Relaxed surfaces of FeMn2B4 (Immm)

Miller indices refer to the conventional cell with roughly a = 3.0 Å, b = 12.8 Å, c = 3.0 Å. A slab's termination, or an adsorbate's site, needn't be the most stable one. Unless it was free, the lattice is the bulk crystal's, which may come from another functional.

A (121) slab (24 B, 6 Fe and 12 Mn atoms, net moment 42.3 μB), relaxed in r2SCAN:
42
Lattice="4.231 0 0 -0.0551 6.7376 0 0 0 25.1898" pbc="T T F"
B 0.098 1.079 7.227
Mn 2.159 1.552 7.347
B 3.247 4.882 7.414
B 3.237 6.515 7.646
Fe 1.099 5.756 7.727
Mn 0.051 3.092 7.887
B 2.156 3.677 7.856
B 2.276 0.327 9.145
B 1.166 4.247 9.286
Mn 0.13 0.911 9.352
Fe 3.268 5.056 9.649
Mn 2.238 2.465 9.851
B 1.168 5.857 9.897
B 0.134 3.007 10.029
B 0.128 6.452 11.178
Mn 2.295 0.264 11.348
B 3.319 3.594 11.325
Fe 1.201 4.4 11.608
Mn 0.17 1.818 11.849
B 3.317 5.213 11.873
B 2.284 2.354 12.024
B 2.277 5.811 13.166
B 1.244 2.952 13.316
Mn 0.161 6.347 13.341
Fe 3.36 3.765 13.582
Mn 2.322 1.163 13.842
B 1.242 4.571 13.865
B 0.202 1.713 14.012
B 0.197 5.158 15.16
B 3.393 2.308 15.293
Mn 2.324 5.7 15.338
Fe 1.294 3.109 15.541
Mn 0.255 0.516 15.838
B 3.396 3.918 15.904
B 2.341 1.1 16.044
B 2.406 4.488 17.334
Mn 0.279 5.073 17.302
B 1.324 1.65 17.544
Fe 3.462 2.409 17.463
B 1.315 3.283 17.776
Mn 2.402 6.613 17.843
B 0.288 0.348 17.962

A (101) slab (40 B, 10 Fe and 20 Mn atoms, net moment 69.8 μB), relaxed in r2SCAN:
70
Lattice="4.231 0 0 0 12.7942 0 0 0 24.8538" pbc="T T F"
B 1.094 5.579 7.273
B 1.094 7.215 7.273
Fe 3.147 6.397 7.403
B 4.222 4.572 8.079
B 4.222 8.222 8.079
B 2.143 1.919 8.245
Mn 4.203 2.395 8.216
Mn 4.203 10.4 8.216
B 2.143 10.875 8.245
Mn 2.123 4.03 8.292
Mn 2.123 8.764 8.292
B 1.108 0.843 9.101
B 1.108 11.951 9.101
Fe 3.203 0 9.269
B 3.246 5.535 9.325
B 3.246 7.259 9.325
Fe 1.117 6.397 9.396
B 0.092 1.781 10.291
Mn 2.181 2.394 10.324
Mn 0.069 4.015 10.348
Mn 0.069 8.779 10.348
Mn 2.181 10.401 10.324
B 0.092 11.014 10.291
B 2.189 4.581 10.367
B 2.189 8.213 10.367
Fe 1.136 0 11.349
B 3.263 0.849 11.344
B 3.263 11.945 11.344
B 1.148 5.543 11.419
Fe 3.255 6.397 11.418
B 1.148 7.251 11.419
B 2.237 1.815 12.409
Mn 0.118 2.384 12.398
B 0.099 4.582 12.445
B 0.099 8.212 12.445
Mn 0.118 10.41 12.398
B 2.237 10.979 12.409
Mn 2.218 4.013 12.455
Mn 2.218 8.781 12.455
Fe 3.312 0 13.436
B 1.188 0.854 13.435
B 1.188 11.94 13.435
B 3.304 5.548 13.51
Fe 1.2 6.397 13.505
B 3.304 7.246 13.51
B 0.147 1.816 14.487
Mn 2.267 2.382 14.506
Mn 0.155 4.003 14.529
Mn 0.155 8.791 14.529
Mn 2.267 10.412 14.506
B 0.147 10.978 14.487
B 2.243 4.616 14.563
B 2.243 8.178 14.563
Fe 1.219 0 15.458
B 3.321 0.862 15.529
B 3.321 11.932 15.529
Fe 3.364 6.397 15.585
B 1.228 5.554 15.753
B 1.228 7.24 15.753
Mn 0.212 2.367 16.562
Mn 2.364 4.003 16.638
B 0.193 4.478 16.609
B 0.193 8.316 16.609
Mn 2.364 8.792 16.638
Mn 0.212 10.427 16.562
B 2.345 1.825 16.775
B 2.345 10.97 16.775
Fe 3.42 0 17.451
B 1.241 0.818 17.581
B 1.241 11.976 17.581

A (150) slab (24 B, 6 Fe and 12 Mn atoms, net moment 44.2 μB), relaxed in r2SCAN:
42
Lattice="2.9525 0 0 1.4763 9.9157 0 0 0 24.8695" pbc="T T F"
B 2.953 3.189 7.289
B 1.476 6.923 7.279
Mn 2.953 0.957 7.405
B 2.953 6.261 7.595
B 1.476 2.533 7.685
Fe 1.476 4.718 7.746
Mn 2.953 8.419 7.68
B 1.476 9.3 9.041
B 2.953 5.313 9.195
Mn 2.953 3.159 9.416
Mn 1.476 0.909 9.611
Fe 1.476 6.964 9.564
B 2.953 8.684 9.823
B 1.476 4.679 9.952
B 2.953 1.687 11.046
B 2.953 7.586 11.133
Mn 2.953 5.433 11.344
Fe 1.476 9.289 11.475
Mn 1.476 3.203 11.603
B 1.476 1.055 11.769
B 1.476 6.957 11.874
B 2.953 3.967 12.996
B 2.953 9.869 13.1
Mn 2.953 7.72 13.266
Fe 2.953 1.634 13.394
Mn 1.476 5.491 13.525
B 1.476 3.337 13.736
B 1.476 9.236 13.824
B 2.953 6.244 14.917
B 1.476 2.24 15.047
Mn 1.476 0.098 15.258
Fe 2.953 3.959 15.305
Mn 1.476 7.764 15.453
B 1.476 5.61 15.674
B 2.953 1.623 15.828
Fe 2.953 6.205 17.124
Mn 1.476 2.504 17.189
B 2.953 8.39 17.185
B 1.476 4.662 17.275
Mn 2.953 0.05 17.465
B 2.953 4 17.59
B 1.476 7.735 17.581

A (141) slab (24 B, 6 Fe and 12 Mn atoms, net moment 44.3 μB), relaxed in r2SCAN:
42
Lattice="4.231 0 0 2.0053 7.6689 0 0 0 24.0356" pbc="T T F"
Mn 2.115 3.332 7.172
B 5.296 5.184 7.225
B 4.266 3.936 7.531
B 0.118 0.344 7.796
Fe 3.132 5.925 7.767
B 5.299 6.684 7.863
Mn 2.157 0.748 8.099
Mn 4.295 2.175 8.828
B 3.223 4.036 8.926
B 2.194 2.63 9.24
Fe 5.324 4.719 9.439
B 4.276 6.802 9.496
Mn 2.124 7.299 9.831
B 3.216 5.443 9.897
B 1.133 2.857 10.636
Mn 2.222 1.007 10.7
B 4.336 1.483 10.992
Fe 3.27 3.567 11.158
B 2.182 5.669 11.288
B 1.141 4.278 11.622
Mn 4.299 6.148 11.581
B 3.31 1.729 12.413
Mn 2.157 7.528 12.455
B 2.269 0.338 12.748
Fe 1.181 2.44 12.878
B 4.346 4.524 13.043
Mn 2.229 5 13.335
B 3.318 3.151 13.4
B 1.235 0.564 14.139
Mn 4.333 6.377 14.205
B 2.181 6.874 14.539
Fe 3.358 1.288 14.597
B 2.258 3.377 14.796
B 1.228 1.971 15.109
Mn 4.387 3.832 15.208
Mn 2.294 5.259 15.936
B 4.333 5.663 16.239
B 5.389 6.992 16.173
Fe 1.319 0.082 16.268
B 4.416 2.071 16.505
B 3.386 0.824 16.81
Mn 2.337 2.675 16.863
